Relaxed structures: I41md NbP(001) on F-43m CdTe(100)

4 cells of NbP(001) on 2 of CdTe(100), with [100] along [001]; the film is strained by −2.1% and −2.1% in the plane and +2.0% along its normal. The learned potential PET-MAD placed the film on the substrate, for up to three pairs of terminations. DFT then relaxed up to 6 Å on each side of the interface, with the rest of the substrate held and the rest of the film rigid, and the same atoms of each slab alone.

The interface (14 Cd, 20 Nb, 20 P and 14 Te atoms), relaxed in r2SCAN+rVV10:
68
Lattice="4.6152 4.6152 0 -4.6152 4.6152 0 0 0 48" pbc="T T F"
Te -0.323 2.311 6.949
Cd 2.305 2.304 6.914
Te 0.319 6.923 6.945
Cd 0 0.001 8.626
Cd 0 4.618 8.629
Te -2.309 4.63 10.276
Te 2.308 4.602 10.276
Cd -2.308 2.308 11.901
Cd 2.308 2.308 11.901
Te 0 2.308 13.533
Te 0 6.923 13.533
Cd 0 0 15.164
Cd 0 4.615 15.164
Te -2.308 4.615 16.796
Te 2.308 4.615 16.796
Cd -2.308 2.308 18.428
Cd 2.308 2.308 18.428
Te 0 2.308 20.06
Te 0 6.923 20.06
Cd 0 0 21.691
Cd 0 4.615 21.691
Te 2.301 4.321 23.288
Te -2.301 4.893 23.291
Cd 2.312 6.914 24.235
Te -0.084 2.276 26.242
Cd 2.11 4.283 26.201
Cd -2.099 4.934 26.207
Te 0.086 6.936 26.243
Nb -1.188 3.459 28.615
Nb 3.452 3.458 28.627
Nb -3.474 5.725 28.627
Nb 1.165 5.726 28.615
P 1.134 3.424 29.545
P -1.157 5.76 29.545
P 3.449 5.754 29.558
P 1.143 8.044 29.559
Nb -0.012 4.591 31.465
Nb -2.319 6.899 31.47
Nb 2.296 6.899 31.478
Nb -0.012 9.207 31.474
P -0.011 2.285 32.476
P -2.318 4.594 32.471
P 2.294 4.59 32.471
P -0.013 6.898 32.476
Nb 1.142 3.438 34.397
Nb -1.165 5.745 34.397
Nb 3.45 5.745 34.397
Nb 1.142 8.053 34.397
P -1.165 3.439 35.381
P -3.472 5.746 35.381
P 1.143 5.746 35.381
P -1.165 8.054 35.381
Nb -0.011 2.283 37.285
Nb -2.319 4.59 37.285
Nb 2.296 4.59 37.285
Nb -0.011 6.898 37.285
P -0.011 4.59 38.285
P -2.319 6.898 38.285
P 2.296 6.898 38.285
P -0.011 9.205 38.285
Nb -1.163 3.44 40.23
Nb -3.471 5.747 40.23
Nb 1.144 5.747 40.23
Nb -1.163 8.055 40.23
P 1.142 3.44 41.17
P -1.166 5.748 41.17
P 3.45 5.748 41.17
P 1.142 8.055 41.17

The strained slab of I41md NbP(001) alone (20 Nb and 20 P atoms), relaxed in r2SCAN+rVV10:
40
Lattice="4.6152 4.6152 0 -4.6152 4.6152 0 0 0 25.6" pbc="T T F"
Nb -1.166 3.435 6.52
Nb -3.474 5.743 6.52
Nb 1.141 5.743 6.52
Nb -1.166 8.051 6.52
P 1.141 3.435 7.395
P -1.166 5.743 7.395
P 3.449 5.743 7.395
P 1.141 8.05 7.395
Nb -0.012 4.589 9.319
Nb -2.32 6.897 9.319
Nb 2.295 6.897 9.319
Nb -0.012 9.204 9.319
P -0.012 2.281 10.317
P -2.32 4.589 10.317
P 2.296 4.589 10.317
P -0.012 6.897 10.317
Nb 1.142 3.435 12.23
Nb -1.166 5.743 12.23
Nb 3.45 5.743 12.23
Nb 1.142 8.05 12.23
P -1.165 3.436 13.214
P -3.473 5.744 13.214
P 1.143 5.744 13.214
P -1.165 8.052 13.214
Nb -0.012 2.28 15.118
Nb -2.319 4.588 15.118
Nb 2.296 4.588 15.118
Nb -0.012 6.896 15.118
P -0.012 4.588 16.118
P -2.319 6.895 16.118
P 2.296 6.895 16.118
P -0.012 9.203 16.118
Nb -1.164 3.437 18.062
Nb -3.471 5.745 18.062
Nb 1.144 5.745 18.062
Nb -1.164 8.053 18.062
P 1.142 3.438 19.003
P -1.166 5.745 19.003
P 3.449 5.745 19.003
P 1.142 8.053 19.003

The interface (14 Cd, 20 Nb, 20 P and 14 Te atoms), relaxed in r2SCAN+rVV10:
68
Lattice="4.6152 4.6152 0 -4.6152 4.6152 0 0 0 50.4" pbc="T T F"
Te -0.024 2.299 6.85
Cd 0.002 0.595 8.92
Cd 0.013 4.02 8.911
Te -2.304 4.622 10.434
Te 2.309 4.622 10.446
Cd -2.283 6.926 12.09
Cd 2.286 6.935 12.091
Te 0 2.308 13.712
Te 0 6.923 13.712
Cd 0 0 15.344
Cd 0 4.615 15.344
Te -2.308 4.615 16.975
Te 2.308 4.615 16.975
Cd -2.308 2.308 18.607
Cd 2.308 2.308 18.607
Te 0 2.308 20.239
Te 0 6.923 20.239
Cd 0 0 21.87
Cd 0 4.615 21.87
Te -2.308 4.615 23.502
Te 2.308 4.615 23.502
Cd -2.305 2.344 25.084
Cd -2.285 6.891 25.185
Te -0.073 2.188 26.772
Te 0.098 6.81 26.795
Cd 0.711 4.349 28.484
Cd 3.893 4.387 28.476
Te -2.295 5.619 29.145
Nb 2.322 3.365 30.909
Nb 0.068 1.15 31.018
Nb -0.042 5.741 31.015
Nb -2.27 3.453 31.056
P 2.316 5.706 31.84
P 0.028 8.061 31.903
P 0.037 3.443 31.96
P -2.297 5.724 32.089
Nb 3.483 4.582 33.836
Nb 1.174 6.885 33.837
Nb 1.163 2.284 33.92
Nb -1.119 4.568 33.903
P -1.149 2.257 34.872
P -3.449 4.568 34.877
P 1.191 4.593 34.874
P -1.121 6.897 34.875
Nb 0.021 3.426 36.793
Nb -2.287 5.734 36.793
Nb 2.329 5.734 36.793
Nb 0.021 8.041 36.793
P 0.022 1.12 37.777
P -2.286 3.427 37.777
P 2.329 3.427 37.777
P 0.022 5.735 37.777
Nb -1.132 2.271 39.681
Nb -3.44 4.579 39.681
Nb 1.175 4.579 39.681
Nb -1.132 6.887 39.681
P 1.175 2.271 40.681
P -1.133 4.579 40.681
P 3.483 4.579 40.681
P 1.175 6.886 40.681
Nb 0.023 1.121 42.626
Nb -2.285 3.428 42.626
Nb 2.331 3.428 42.626
Nb 0.023 5.736 42.626
P 0.021 3.429 43.567
P -2.287 5.736 43.567
P 2.328 5.736 43.567
P 0.021 8.044 43.567
